Relaxed structures: V3Pd on amorphous ZrO2

The learned potential PET-MAD made the oxide and the electrode by melting and quenching. DFT then relaxed the atoms toward forces of 0.1 eV/Å.

A periodic stack of oxide and electrode (O84Pd22V65Zr42), relaxed in r2SCAN:
213
Lattice="10.5 0 0 0 10.5 0 0 0 25.8879" pbc="T T T"
Zr 1.23 6.38 0.321
O 3.373 7.565 0.266
Zr 9.536 9.601 0.645
Zr 10.224 2.653 0.794
O 8.22 7.884 0.831
Zr 6.942 1.387 0.89
O 3.451 0.579 0.959
O 0.615 4.566 1.042
O 5.359 2.961 1.055
O 0.409 0.653 1.212
O 0.378 8.027 1.278
O 8.169 3.105 1.4
O 5.301 8.764 1.509
Zr 6.961 4.767 1.841
O 5.044 5.85 1.773
O 7.906 10.176 1.779
O 2.774 3.009 1.886
O 2.22 6.246 2.205
Zr 7.099 8.307 2.428
Zr 2.016 0.367 2.451
O 2.677 9.008 2.472
Zr 4.024 7.44 2.663
O 6.024 1.238 2.761
O 7.784 6.271 2.849
O 0.11 2.808 2.887
Zr 4.486 2.765 3.101
Zr 1.502 4.397 3.061
Zr 1.074 7.804 3.365
O 6.08 4.058 3.558
O 0.08 5.981 3.606
O 0.517 9.782 3.63
O 5.636 7.709 3.847
O 3.096 1.277 3.941
O 8.803 0.95 4.053
O 3.306 4.196 4.163
O 8.203 8.502 4.239
O 2.752 7.347 4.433
Zr 6.825 0.925 4.593
O 8.572 4.394 4.739
Zr 8.903 6.415 4.707
Zr 9.724 2.694 4.785
O 5.238 2.259 5.116
O 0.996 3.762 5.096
O 5.336 10.082 5.114
Zr 9.737 9.905 5.283
O 0.16 7.826 5.49
Zr 6.523 4.089 5.587
Zr 3.756 0.657 5.804
O 6.935 6.243 5.8
Zr 6.336 8.354 5.755
O 7.675 2.353 5.863
O 2.357 9.81 5.971
O 10.394 1.228 6.08
Zr 2.733 4.009 6.169
O 7.705 10.22 6.18
Zr 2.423 7.874 6.435
O 4.782 4.661 6.514
O 4.529 7.671 6.497
O 2.255 5.773 6.962
O 3.11 2.173 7.059
V 10.015 7.575 7.392
V 5.264 6.212 7.484
V 7.518 1.459 7.608
Pd 8.709 4.082 7.625
V 7.806 6.657 7.607
V 8.318 9.293 7.76
V 9.777 1.354 7.898
Pd 5.593 0.073 8.605
Pd 6.017 3.259 8.693
V 1.957 5.92 8.846
Pd 3.82 8.225 8.786
V 0.009 9.739 8.756
V 3.481 1.55 8.882
Pd 0.604 3.503 8.862
V 9.95 5.677 9.285
V 6.442 8.186 9.271
V 7.318 5.495 9.405
V 1.107 7.946 9.472
V 8.248 0.1 9.82
V 8.435 2.814 9.839
Pd 4.712 5.713 9.811
V 8.833 7.834 10.057
Pd 2.264 10.195 10.166
V 10.488 1.233 10.341
V 2.118 2.391 10.434
V 6.173 1.386 10.711
Pd 4.327 3.24 10.823
V 3.203 7.295 11.039
Pd 4.903 9.341 11.061
V 6.616 4.155 11.224
Pd 2.137 4.818 11.265
V 6.423 6.96 11.448
V 10.312 3.457 11.484
V 0.497 6.697 11.529
V 10.094 9.55 11.577
V 8.684 5.61 11.678
V 7.436 9.316 11.761
V 3.933 0.938 12.027
V 8.221 1.424 12.081
V 1.366 0.858 12.418
V 1.969 8.601 12.464
V 4.401 5.197 12.668
V 9.154 7.759 12.979
V 5.669 2.813 13.116
V 2.588 2.944 13.232
V 4.447 8.05 13.21
V 8.233 3.682 13.28
V 6.044 0.283 13.39
V 0.081 4.848 13.432
V 6.697 5.834 13.455
V 2.536 6.085 13.549
V 10.261 2.074 13.754
V 8.652 10.222 13.943
V 3.216 10.429 13.964
Pd 6.841 8.306 14.189
Pd 0.602 9.754 14.335
V 0.654 7.163 14.39
V 7.623 1.878 14.823
V 8.574 5.844 14.827
V 3.916 4.044 15.023
V 4.65 6.602 15.101
V 4.71 1.581 15.168
V 1.729 1.729 15.296
V 1.372 4.086 15.308
V 6.42 4.211 15.262
V 2.734 8.327 15.251
V 4.955 9.436 15.468
V 9.489 3.289 15.682
Pd 8.932 8.319 15.815
V 9.855 0.516 16.12
V 7.114 0.148 16.193
V 10.211 6.037 16.347
Pd 2.358 6.122 16.484
Pd 6.714 6.673 16.587
Pd 2.864 10.479 16.808
Pd 0.844 8.5 16.941
V 6.068 2.778 16.997
Pd 3.22 2.81 17.227
V 4.627 5.176 17.204
Pd 8.329 4.68 17.397
Pd 4.211 7.951 17.509
V 5.23 0.54 17.629
V 0.523 1.353 17.75
Pd 0.584 3.905 17.711
V 6.6 8.892 17.676
V 8.344 1.876 17.86
Pd 9.044 9.772 18.094
O 6.742 3.265 18.771
O 4.647 5.284 19.171
O 1.214 0.624 19.476
O 1.031 7.449 19.535
O 6.845 8.586 19.494
O 5.205 0.886 19.564
O 3.145 2.458 19.55
Zr 6.443 6.476 19.554
O 8.363 5.681 19.721
O 8.212 1.573 19.888
O 1.9 5.091 19.892
Zr 10.422 5.802 19.909
Zr 3.102 6.824 19.912
Zr 4.955 3.318 20.01
Zr 0.445 9.327 20
Zr 3.239 0.35 20.108
Zr 8.19 3.56 20.332
Zr 7.006 0.014 20.369
O 10.275 3.715 20.372
O 8.969 9.577 20.637
O 2.665 9.011 20.697
Zr 1.756 3.236 20.852
O 5.06 7.252 20.854
O 6.436 4.729 21.021
O 3.633 3.999 21.514
O 5.915 2.408 21.721
O 2.409 1.304 21.831
O 10.256 6.198 21.837
O 5.447 10.05 21.923
O 2.859 6.577 21.966
O 0.45 8.945 22.083
O 8.531 3.465 22.38
O 7.659 0.513 22.679
Zr 5.479 8.05 22.663
Zr 9.064 9.506 22.696
O 1.286 3.919 22.792
O 7.522 8.114 22.821
Zr 6.359 4.23 23.035
Zr 1.999 8.088 23.037
O 10.242 0.777 23.187
Zr 3.059 4.886 23.259
Zr 5.532 1.197 23.358
Zr 9.932 5.043 23.441
O 7.877 5.546 23.512
O 5.039 5.816 23.472
O 3.856 8.714 23.633
Zr 1.715 0.894 23.758
Zr 8.746 1.99 23.798
O 4.484 3.217 23.905
O 1.679 6.412 24.159
O 3.754 0.838 24.344
O 6.849 2.551 24.333
O 1.676 9.576 24.518
O 9.211 8.948 24.662
O 9.766 3.431 24.786
Zr 7.92 7.174 24.825
O 5.871 7.868 24.856
O 9.838 6.268 25.053
O 1.619 2.247 25.252
O 5.955 0.255 25.355
O 3.258 4.804 25.443
O 8.826 1.1 25.722
Zr 4.827 6.198 25.659
Zr 4.212 9.513 25.694
Zr 3.563 2.626 25.808
O 6.817 5.568 25.856

A periodic stack of oxide and electrode (O84Pd22V65Zr42), relaxed in r2SCAN:
213
Lattice="10.5 0 0 0 10.5 0 0 0 26.0259" pbc="T T T"
O 5.47 7.401 0.105
O 7.694 9.968 0.105
Zr 6.88 1.376 0.237
Zr 6.821 5.92 0.402
Zr 1.914 3.442 0.466
O 2.808 1.429 0.634
Zr 9.25 3.445 0.782
O 0.4 4.816 1.081
Zr 9.191 8.984 1.14
O 3.152 6.722 1.404
O 0.235 7.366 1.394
O 0.229 2.329 1.592
O 7.492 2.931 1.603
O 8.408 5.258 1.683
Zr 2.076 8.494 1.915
O 0.486 9.841 1.886
O 5.72 1.119 1.968
O 5.725 5.386 2.111
O 3.235 3.504 2.21
O 8.593 0.255 2.265
Zr 3.779 1.415 2.541
O 3.543 9.846 2.518
O 8.441 7.782 2.663
Zr 3.72 5.354 2.867
Zr 10.116 6.017 2.866
Zr 0.004 0.943 3.093
Zr 7.087 4.418 3.337
O 1.616 5.631 3.51
O 1.92 1.534 3.608
Zr 7.245 0.723 3.682
O 6.069 9.41 3.661
O 2.151 8.352 3.938
O 9.055 4.735 4.044
O 6.561 2.642 4.07
O 9.056 1.812 4.298
O 4.03 6.896 4.374
Zr 7.408 8.088 4.411
O 4.853 4.413 4.489
Zr 4.157 9.05 4.46
O 4.313 0.981 4.555
O 10.144 7.148 4.661
O 6.993 5.99 4.843
O 8.358 9.782 4.837
O 0.458 10.359 4.899
Zr 1.721 6.75 5.258
Zr 2.197 0.899 5.543
Zr 5.304 2.632 5.748
O 5.674 8.084 5.906
Zr 9.001 5.706 5.995
Zr 5.057 5.991 6.02
O 6.932 1.277 6.141
O 3.159 9.671 6.137
O 0.461 5.202 6.166
Zr 9.954 9.166 6.2
Zr 8.96 2.075 6.334
O 0.66 2.157 6.435
O 3.316 2.498 6.445
O 3.017 5.546 6.356
O 8.302 7.74 6.378
O 8.262 3.911 6.483
O 1.125 8.093 6.767
Zr 1.802 3.891 6.997
O 5.513 4.234 7.027
O 9.391 0.278 7.368
V 6.704 8.416 7.571
V 6.507 0.376 7.816
V 2.07 9.409 7.79
V 0.694 0.861 8.137
V 3.851 1.748 8.322
Pd 8.066 4.955 8.543
V 5.137 3.774 8.854
Pd 4.63 7.224 8.979
Pd 8.766 7.663 8.993
Pd 4.389 9.864 9
Pd 8.516 2.429 9.128
Pd 2.797 5.416 9.09
Pd 0.123 4.09 9.179
V 8.6 10.381 9.261
V 2.545 2.843 9.559
V 6.691 6.416 9.842
V 6.643 9.184 9.912
V 6.294 1.423 9.992
Pd 0.653 6.738 9.997
V 2.194 0.419 10.062
Pd 0.203 9.37 10.137
V 0.192 1.87 10.611
V 2.702 8.616 10.79
V 6.721 3.876 10.93
V 8.979 5.612 10.944
V 1.83 4.318 11.067
V 4.594 5.22 11.164
V 4.299 2.779 11.328
V 4.397 0.368 11.381
Pd 8.445 8.329 11.57
Pd 8.385 1.947 11.694
Pd 5.095 7.986 11.682
V 2.573 6.611 11.9
V 1.895 2.171 12.234
V 6.932 6.019 12.224
V 7.06 10.303 12.19
V 10.085 0.022 12.407
V 0.571 7.858 12.374
Pd 0.307 5.008 12.713
V 6.114 1.81 12.88
Pd 2.091 10.214 12.857
V 8.13 4.011 13.257
V 3.028 4.575 13.268
Pd 10.275 2.571 13.439
V 5.597 3.921 13.404
Pd 9.025 6.71 13.531
Pd 4.726 9.92 13.599
V 3.475 1.918 13.826
V 4.79 6.212 13.791
V 3.064 7.966 13.91
V 6.68 8.052 13.858
V 9.017 9.252 14.149
V 8.261 1.302 14.414
V 1.147 6.511 14.634
V 0.817 9.052 14.894
V 6.801 10.135 14.975
V 0.723 0.956 15.107
V 6.98 5.848 15.076
Pd 1.624 3.754 15.237
Pd 9.59 4.729 15.241
V 5.226 1.53 15.422
V 3.104 10.158 15.516
V 4.414 3.942 15.591
V 7.004 3.436 15.83
V 5.124 8.101 15.789
V 9.433 7.294 15.95
V 9.319 2.401 16.133
V 3.324 6.036 16.081
V 2.848 1.974 16.483
V 9.286 10.174 16.507
V 2.451 8.02 16.66
V 7.48 8.116 16.751
V 5.778 5.619 17.044
V 7.139 1.11 17.062
V 0.983 5.565 17.255
V 1.359 0.062 17.38
V 8.453 5.426 17.404
V 0.512 3.065 17.611
V 4.104 0.307 17.831
V 5.206 2.581 17.842
V 4.669 8.024 17.816
Pd 0.328 8.192 17.795
O 7.718 9.827 17.76
V 2.897 4.173 17.917
V 7.661 3.264 18.392
O 10.03 4.706 18.363
Pd 9.727 1.247 18.59
V 2.337 1.774 18.945
Pd 6.919 6.851 19.009
O 4.79 9.567 19.135
Zr 2.621 6.651 19.435
O 5.946 3.319 19.529
O 3.6 4.91 19.598
Zr 6.808 9.773 19.641
O 8.681 3.289 20.078
Zr 10.233 8.61 20.186
O 8.893 10.116 20.17
Zr 10.237 4.766 20.409
O 9.33 6.724 20.464
Zr 3.978 3.228 20.573
Zr 3.183 9.878 20.586
O 3.764 7.759 20.842
O 2.483 1.566 20.93
O 1.368 6.084 21.027
O 6.758 8.19 20.971
O 6.765 0.719 21.095
O 1.316 9.21 21.235
Zr 7.095 3.772 21.29
O 6.324 5.619 21.688
O 4.406 10.337 22.037
Zr 8.576 0.37 22.091
O 5.383 2.92 22.153
O 8.736 4.781 22.224
Zr 5.21 7.315 22.226
O 0.521 3.822 22.263
Zr 8.434 6.828 22.316
O 9.402 8.845 22.337
O 2.995 3.851 22.45
O 10.239 1.341 22.743
O 7.848 2.354 22.695
Zr 1.771 2.063 22.877
Zr 1.854 5.592 22.95
Zr 5.693 1.019 23.023
O 10.263 6.632 23.413
O 2.218 7.633 23.427
O 4.017 5.887 23.457
O 6.993 7.444 23.503
Zr 0.7 8.867 23.456
O 7.247 10.254 23.493
Zr 9.443 3.216 23.624
O 1.801 0.074 23.786
O 3.667 1.797 23.85
O 4.674 8.373 23.923
Zr 4.706 3.866 24.082
O 6.003 2.339 24.747
O 0.978 2.938 24.702
O 6.228 4.926 24.905
Zr 6.533 8.764 24.95
O 9.191 4.713 25.082
O 1.702 5.842 25.064
O 5.303 0.005 25.235
Zr 3.296 0.199 25.181
Zr 3.542 7.11 25.218
O 10.363 8.622 25.259
O 8.706 2.135 25.372
Zr 10.3 6.416 25.534
O 3.564 4.14 25.625
O 8.204 7.378 25.931
O 2.727 8.866 25.942

A periodic stack of oxide and electrode (O84Pd22V65Zr42), relaxed in r2SCAN:
213
Lattice="10.5 0 0 0 10.5 0 0 0 25.5827" pbc="T T T"
Zr 7.671 2.302 0.038
O 3.023 2.044 0.063
O 9.635 3.213 0.26
Zr 7.449 9.653 0.281
Zr 3.823 4.276 0.447
O 5.613 5.601 0.439
O 1.203 7.887 0.748
O 9.645 9.408 0.757
O 0.771 1.035 1.04
O 2.846 9.978 1.116
O 5.697 0.017 1.177
O 8.1 5.945 1.343
O 8.1 0.808 1.524
O 3.007 5.928 1.494
O 7.283 3.415 1.63
O 1.768 3.57 1.555
O 0.094 5.732 1.561
Zr 9.519 7.569 1.926
O 4.793 8.122 1.874
O 4.473 3.381 2.129
Zr 6.261 6.752 2.089
O 7.505 8.435 2.077
Zr 2.482 1.781 2.244
Zr 9.183 4.181 2.234
Zr 2.777 8.008 2.162
Zr 9.805 0.378 2.465
Zr 5.198 9.956 3.034
O 9.752 2.348 3.066
Zr 1.873 5.005 3.112
O 10.496 8.991 3.087
Zr 6.152 3.036 3.333
O 3.973 1.01 3.381
O 1.248 0.769 3.617
O 1.737 7.032 3.631
O 7.865 4.28 3.836
O 3.446 9.064 3.828
O 6.564 1.126 3.92
O 5.886 6.33 3.905
O 9.145 7.012 3.9
O 0.044 4.534 3.962
O 2.193 3.034 4.068
O 9.261 0.114 4.654
O 6.059 9.133 4.654
O 3.023 5.313 4.831
Zr 0.283 2.404 4.893
Zr 2.694 0.129 5.013
O 5.428 3.655 5.087
Zr 10.095 8.586 5.057
Zr 9.186 5.385 5.31
Zr 7.393 0.015 5.475
Zr 6.268 7.284 5.664
Zr 2.433 7.006 5.826
O 1.57 8.976 5.754
O 8.15 8.519 5.916
O 3.714 1.568 5.963
Zr 3.443 3.621 5.96
O 0.218 6.765 6.036
O 9.074 3.365 6.063
O 1.035 0.963 6.249
O 7.322 5.531 6.211
O 4.405 7.157 6.425
O 1.124 3.517 6.48
Zr 6.905 3.385 6.641
O 7.198 1.364 6.939
Pd 5.064 9.465 7.052
O 4.89 3.093 7.479
V 1.769 10.119 7.618
V 1.371 2.123 7.814
V 10.012 3.979 7.808
V 3.738 1.324 7.878
V 10.267 6.468 7.926
V 7.995 8.509 7.855
Pd 2.566 5.341 8.063
V 7.679 6.161 8.065
V 4.553 6.936 8.425
V 6.717 0.429 8.676
Pd 10.233 9.143 8.679
V 4.981 4.448 8.777
V 9.493 1.296 8.972
Pd 7.471 3.427 9.221
Pd 2.099 7.777 9.156
V 4.138 9.406 9.238
V 6.423 8.272 9.597
V 1.651 0.513 9.705
Pd 2.679 3.159 9.775
V 9.047 5.153 9.883
V 0.99 5.25 9.978
V 10.498 2.919 10.136
V 9.02 7.402 10.268
Pd 4.442 1.257 10.499
Pd 6.476 5.838 10.457
V 8.366 9.59 10.531
V 7.486 1.401 10.71
V 5.299 3.536 10.937
V 3.653 5.385 10.864
Pd 0.431 9.077 11.322
V 5.881 9.908 11.332
Pd 3.004 9.639 11.397
V 1.803 6.967 11.595
Pd 9.918 1.021 11.687
V 4.655 7.571 11.701
V 1.985 1.9 11.892
Pd 7.793 3.795 11.999
Pd 10.027 5.53 12.082
V 7.103 7.761 12.311
V 1.766 4.236 12.455
Pd 6.057 1.616 12.839
V 5.683 5.402 13.004
V 4.165 3.39 13.108
Pd 8.021 10.134 13.117
V 3.467 0.767 13.203
V 10.47 3.135 13.326
V 9.714 8.103 13.287
V 3.212 5.866 13.457
V 2.381 8.332 13.454
V 0.693 0.206 13.79
V 8.646 2.073 13.774
Pd 8.124 5.87 13.81
Pd 5.386 9.667 13.819
V 0.697 6.209 14.235
V 4.911 7.266 14.534
Pd 6.628 3.55 14.639
V 2.276 2.174 14.717
V 7.171 8.264 14.947
V 3.039 9.972 15.175
V 4.937 1.62 15.311
V 1.504 4.329 15.35
V 0.787 8.505 15.338
V 4.209 4.708 15.424
V 7.306 0.8 15.489
V 9.264 9.948 15.472
V 9.452 4.539 15.675
V 9.15 7.226 15.735
V 10.184 2.115 15.754
V 2.923 6.81 15.956
V 6.75 5.712 16.056
Pd 5.104 9.291 16.542
V 1.007 0.22 16.565
V 3.463 1.345 16.989
Pd 8.004 3.048 17.011
V 0.727 6.319 16.955
Pd 5.376 3.538 17.17
V 5.2 6.779 17.193
V 7.64 9.141 17.208
V 2.304 8.763 17.361
V 2.715 4.205 17.639
V 10.27 8.618 17.717
V 9.293 0.69 17.785
V 6.302 1.008 17.757
V 10.479 3.901 17.96
Pd 8.474 6.52 17.987
V 1.424 2.181 18.081
O 4.474 0.729 18.461
O 1.294 5.399 18.614
O 7.624 0.015 18.737
O 2.825 8.95 19.206
O 4.898 7.128 19.268
O 6.227 2.413 19.438
O 3.574 4.37 19.353
Zr 4.82 9.297 19.396
Zr 7.514 3.997 19.575
Zr 3.056 6.319 19.596
O 10.429 8.44 19.64
Zr 1.088 10.203 19.624
Zr 4.22 2.432 19.686
O 7.174 5.919 19.744
O 9.581 4.28 19.854
Zr 10.474 6.344 20.082
Zr 8.552 9.209 20.131
O 1.997 1.704 20.175
O 6.483 8.809 20.636
O 9.796 0.287 20.847
O 4.494 0.339 20.889
Zr 0.399 3.015 20.906
O 1.72 7.195 20.933
O 1.222 4.77 21.329
Zr 5.966 6.338 21.274
O 9.098 7.195 21.329
O 6.362 4.282 21.5
O 3.98 5.829 21.513
O 1.796 9.911 21.636
O 3.962 2.955 21.733
O 4.434 8.449 22.134
Zr 2.833 1.015 22.22
O 9.457 2.711 22.21
O 6.972 1.333 22.305
Zr 5.92 9.975 22.384
Zr 2.526 8.201 22.536
O 8.133 9.437 22.453
Zr 9.033 0.874 22.718
Zr 2.803 4.567 22.73
O 1.692 2.631 22.889
Zr 5.745 2.89 22.997
O 7.005 6.58 23.047
Zr 8.981 7.707 23.239
O 4.556 1.015 23.268
O 2.4 6.51 23.697
O 0.398 8.259 23.854
O 4.381 4.204 24.023
O 2.74 9.893 24.046
O 0.279 0.792 24.07
O 7.333 3.825 24.165
O 9.556 5.938 24.309
O 5.856 9.605 24.394
O 8.192 0.605 24.592
O 1.801 4.417 24.747
Zr 7.351 5.688 24.859
O 7.922 7.834 25.049
O 5.732 2.075 25.093
Zr 0.917 2.551 25.09
Zr 0.876 6.259 25.072
Zr 4.367 0.376 25.246
Zr 1.057 9.791 25.345

A periodic stack of oxide and electrode (O84Pd22V65Zr42), relaxed in r2SCAN:
213
Lattice="10.5 0 0 0 10.5 0 0 0 25.417" pbc="T T T"
Zr 3.483 9.599 0.045
O 6.081 3.921 0.087
Zr 7.682 5.351 0.1
Zr 7.101 8.802 0.147
O 8.606 3.246 0.248
O 8.029 0.096 0.26
Zr 6.791 1.922 0.375
Zr 4.194 6.107 0.444
O 2.177 6.214 0.571
O 10.315 1.46 1.046
O 8.188 7.381 1.232
O 2.506 0.271 1.274
O 0.567 3.916 1.321
O 3.792 8.072 1.354
O 10.455 9.261 1.436
O 5.244 1.567 1.724
O 3.478 4.36 1.684
O 0.182 6.678 1.87
O 6.076 9.198 2.018
O 7.971 4.795 2.122
O 5.404 6.285 2.186
O 7.661 1.888 2.288
Zr 9.29 3.122 2.304
Zr 1.625 5.296 2.41
Zr 0.923 0.398 2.471
Zr 4 2.712 2.823
Zr 9.343 7.96 2.847
Zr 6.61 0.314 3.207
Zr 4.679 8.054 3.227
O 2.228 1.825 3.404
O 8.45 9.772 3.418
Zr 6.658 5.389 3.52
O 10.154 1.694 3.625
O 10.373 4.339 3.71
O 2.838 6.757 3.805
O 5.309 3.876 3.914
O 7.903 6.931 4.146
O 0.468 9.646 4.116
O 2.568 4.25 4.215
O 5.027 1.341 4.319
O 3.294 9.291 4.257
O 10.467 7.038 4.453
O 5.91 9.29 4.562
Zr 1.037 2.889 4.768
O 7.622 1.252 4.931
O 7.724 4.18 4.915
O 5.329 6.612 4.882
Zr 1.646 8.184 4.945
Zr 9.276 0.163 5.133
Zr 9.318 5.566 5.369
Zr 6.27 2.722 5.545
Zr 3.657 5.471 5.456
Zr 4.279 10.396 5.814
O 0.016 1.573 6.101
Zr 6.76 7.914 6.087
O 0.427 4.511 6.192
O 8.518 9.081 6.237
O 4.76 3.977 6.434
O 2.431 6.769 6.604
O 7.9 6.286 6.696
O 4.95 8.697 6.736
O 5.692 1.1 6.8
Pd 2.944 2.314 6.784
V 1.204 0.567 7.322
V 0.8 5.956 7.517
V 0.208 3.022 7.589
V 1.8 8.457 7.764
V 9.655 8.487 7.752
Pd 7.724 2.849 8.148
V 4.519 3.78 8.316
V 8.826 6.403 8.369
Pd 5.853 5.959 8.46
V 4.449 8.407 8.517
V 5.536 1.615 8.598
Pd 3.156 0.319 8.749
V 2.9 6.137 8.857
Pd 8.149 0.183 9.031
V 10.062 1.973 9.089
Pd 7.055 8.299 9.132
Pd 2.282 2.993 9.276
V 0.426 9.986 9.287
Pd 0.484 4.795 9.726
V 8.525 4.424 9.751
V 0.504 7.407 9.751
Pd 5.277 10.021 10.231
V 6.154 4.019 10.34
V 2.784 8.818 10.319
V 4.604 6.92 10.409
V 4.401 1.957 10.719
V 7.165 1.955 10.766
V 7.304 6.467 10.763
V 9.229 8.454 10.775
V 1.778 1.151 10.931
Pd 3.761 4.443 11.041
V 9.594 0.611 11.088
Pd 9.824 2.993 11.44
Pd 1.982 6.336 11.497
V 7.492 9.691 11.592
V 9.748 5.925 11.772
V 0.957 9.25 11.827
V 1.558 3.842 12.194
V 5.333 8.509 12.295
V 7.852 4.519 12.396
V 5.536 5.939 12.374
V 3.137 10.351 12.478
Pd 5.595 0.625 12.64
Pd 5.798 3.248 12.965
V 0.889 1.335 13.107
V 3.441 2.304 13.131
V 7.87 7.387 13.083
V 3.088 7.747 13.074
V 8.128 1.601 13.255
Pd 9.417 9.874 13.367
V 0.148 7.428 13.485
V 9.887 3.64 13.78
V 3.604 5.171 13.8
V 1.121 5.481 14.157
Pd 6.898 9.528 14.341
V 6.315 5.304 14.53
V 5.169 7.556 14.534
V 8.94 5.809 14.656
Pd 1.28 9.437 14.66
V 4.155 9.683 14.811
V 1.786 3.307 14.869
V 5.662 1.276 15.088
V 7.659 3.053 15.088
V 2.486 1.098 15.194
V 10.139 1.625 15.185
V 4.587 3.275 15.413
V 2.759 7.366 15.394
V 9.296 8.502 15.439
V 8.113 0.508 16.044
Pd 7.14 7.316 16.035
V 10.088 4.291 16.251
V 0.494 6.915 16.271
Pd 4.684 5.885 16.443
Pd 2.274 4.956 16.732
V 7.119 4.615 16.775
Pd 2.69 9.594 16.96
V 5.923 9.817 17.002
V 0.175 0.117 17.064
V 3.591 1.714 17.313
V 1.003 2.489 17.339
V 4.831 8.211 17.289
V 8.93 2.295 17.414
V 6.257 2.068 17.483
V 9.079 6.209 17.494
Pd 8.614 8.811 17.732
V 4.677 3.87 17.79
O 7.471 5.564 18.594
O 0.604 9.864 18.748
O 5.846 0.203 18.819
O 7.74 2.202 18.958
O 3.034 1.122 19.13
O 0.842 2.957 19.167
O 4.637 8.104 19.19
Zr 7.854 0.194 19.396
Zr 0.784 5.018 19.389
O 9.691 6.449 19.444
O 1.848 6.875 19.452
O 4.9 4.397 19.605
Zr 6.937 3.897 19.756
Zr 3.914 6.267 19.764
Zr 0.887 1.046 19.912
Zr 7.617 7.087 19.943
Zr 0.408 8.223 19.886
Zr 4.131 9.961 20.009
O 8.683 8.886 20.231
Zr 3.688 2.74 20.317
O 2.605 4.633 20.418
O 9.502 1.05 20.619
O 2.242 9.454 20.715
O 5.884 6.441 20.933
O 8.637 3.984 20.956
O 4.497 1.06 21.334
O 1.94 1.97 21.415
O 7.222 0.173 21.546
O 6.37 3.006 21.525
O 0.499 5.226 21.546
O 3.394 6.846 21.757
O 4.803 9.019 21.814
O 8.348 6.979 21.886
O 0.231 8.589 21.889
Zr 8.35 2.031 22.097
O 3.802 3.549 22.274
Zr 8.699 9.113 22.403
Zr 2.343 5.148 22.517
Zr 9.195 5.206 22.51
Zr 2.3 8.53 22.692
Zr 5.368 7.217 22.912
Zr 5.53 0.176 22.96
O 9.28 0.369 23.22
O 9.582 3.212 23.184
Zr 2.694 1.903 23.276
Zr 5.585 3.659 23.379
O 7.27 4.947 23.435
O 6.808 8.817 23.375
O 3.224 10.358 23.437
O 1.43 6.735 23.51
O 6.981 1.821 23.694
O 4.393 5.411 23.823
O 1.816 3.76 23.962
O 4.574 1.974 24.114
O 3.856 7.908 24.133
O 1.004 1.321 24.274
O 9.258 8.499 24.41
O 9.603 5.632 24.623
O 1.394 9.028 24.642
Zr 0.137 3.062 24.926
O 6.181 6.868 25.006
O 5.423 10.145 25.021
Zr 10.126 10.36 25.033
Zr 0.42 7.215 25.271
